Relaxed structures: Pnma ThS2(001) on R-3m Sb2Te3(0001)

1 cell of ThS2(001) on 2 of Sb2Te3(0001), with [010] along [1-210]; the film is strained by +2.0% and −0.1% in the plane and −0.7% along its normal. The learned potential PET-MAD placed the film on the substrate, for up to three pairs of terminations. DFT then relaxed up to 6 Å on each side of the interface, with the rest of the substrate held and the rest of the film rigid, and the same atoms of each slab alone.

The interface (24 S, 12 Sb, 18 Te and 12 Th atoms), relaxed in r2SCAN+rVV10:
66
Lattice="4.2821 0 0 0 7.4168 0 0 0 69.12" pbc="T T F"
Te 0.005 0 7.259
Te 2.146 3.709 7.259
Sb 2.145 1.239 8.95
Sb 0.004 4.948 8.95
Te 0.002 2.474 10.922
Te 2.143 6.183 10.922
Sb 0 0 12.889
Sb 2.141 3.708 12.889
Te 2.141 1.236 14.591
Te 0 4.944 14.591
Te 0 2.472 17.619
Te 2.141 6.181 17.619
Sb 0 0 19.321
Sb 2.141 3.708 19.321
Te 2.141 1.236 21.295
Te 0 4.944 21.295
Sb 0 2.472 23.268
Sb 2.141 6.181 23.268
Te 0 0 24.97
Te 2.141 3.708 24.97
Te 2.141 1.236 27.998
Te 0 4.944 27.998
Sb 0 2.472 29.7
Sb 2.141 6.181 29.7
Te 2.141 3.671 31.617
Te 0 7.41 31.741
Sb 2.14 1.146 33.67
Sb 0 4.951 33.664
Te 0 2.466 35.446
Te 2.141 6.111 35.353
S 0 7.053 37.708
Th 2.142 1.394 38.186
S 2.141 4.281 38.224
S 0 2.32 39.654
Th 0 5.117 39.908
S 2.141 7.184 40.464
S 2.142 3.467 41.871
Th 0.001 1.404 42.292
S 0 5.922 42.665
S 2.142 0.559 43.854
Th 2.141 5.115 44.277
S 0.001 3.028 44.665
S 4.282 6.739 46.137
Th 2.14 1.411 46.522
S 2.141 4.267 46.947
S 4.281 2.213 48.137
Th 0 5.071 48.567
S 2.14 7.16 48.951
S 2.142 3.45 50.417
Th 0.001 1.359 50.802
S 0 5.922 51.233
S 2.142 0.559 52.422
Th 2.141 5.115 52.845
S 0.001 3.028 53.233
S 4.282 6.739 54.705
Th 2.14 1.411 55.09
S 2.141 4.267 55.515
S 4.281 2.213 56.705
Th 0 5.134 57.041
S 2.138 7.165 57.472
S 2.141 3.395 58.921
Th 0.002 1.387 59.541
S 0 6.027 59.652
Th 2.136 5.053 61.091
S 2.144 0.575 61.2
S 4.279 3.542 61.954

The strained slab of Pnma ThS2(001) alone (24 S and 12 Th atoms), relaxed in r2SCAN+rVV10:
36
Lattice="4.2821 0 0 0 7.4168 0 0 0 38.4" pbc="T T F"
S 0.001 7.13 7.03
S 2.142 4.186 7.72
Th 2.142 1.284 7.789
S 0.001 2.25 9.23
Th 0.001 5.04 9.373
S 2.142 7.055 9.973
S 2.142 3.395 11.414
Th 0.002 1.35 11.847
S 0.001 5.853 12.193
S 2.143 0.491 13.382
Th 2.142 5.047 13.805
S 0.001 2.96 14.193
S 0 6.67 15.665
Th 2.141 1.343 16.05
S 2.142 4.199 16.475
S 4.281 2.144 17.665
Th 0 5.002 18.095
S 2.141 7.092 18.479
S 2.142 3.382 19.945
Th 0.001 1.29 20.33
S 0.001 5.853 20.761
S 2.143 0.491 21.95
Th 2.142 5.047 22.373
S 0.001 2.96 22.761
S 0 6.67 24.233
Th 2.141 1.343 24.618
S 2.142 4.199 25.043
S 4.281 2.144 26.233
Th 0 5.066 26.569
S 2.139 7.097 27
S 2.142 3.326 28.449
Th 0.003 1.319 29.069
S 0.001 5.958 29.18
Th 2.137 4.984 30.619
S 2.144 0.507 30.728
S 4.28 3.473 31.482
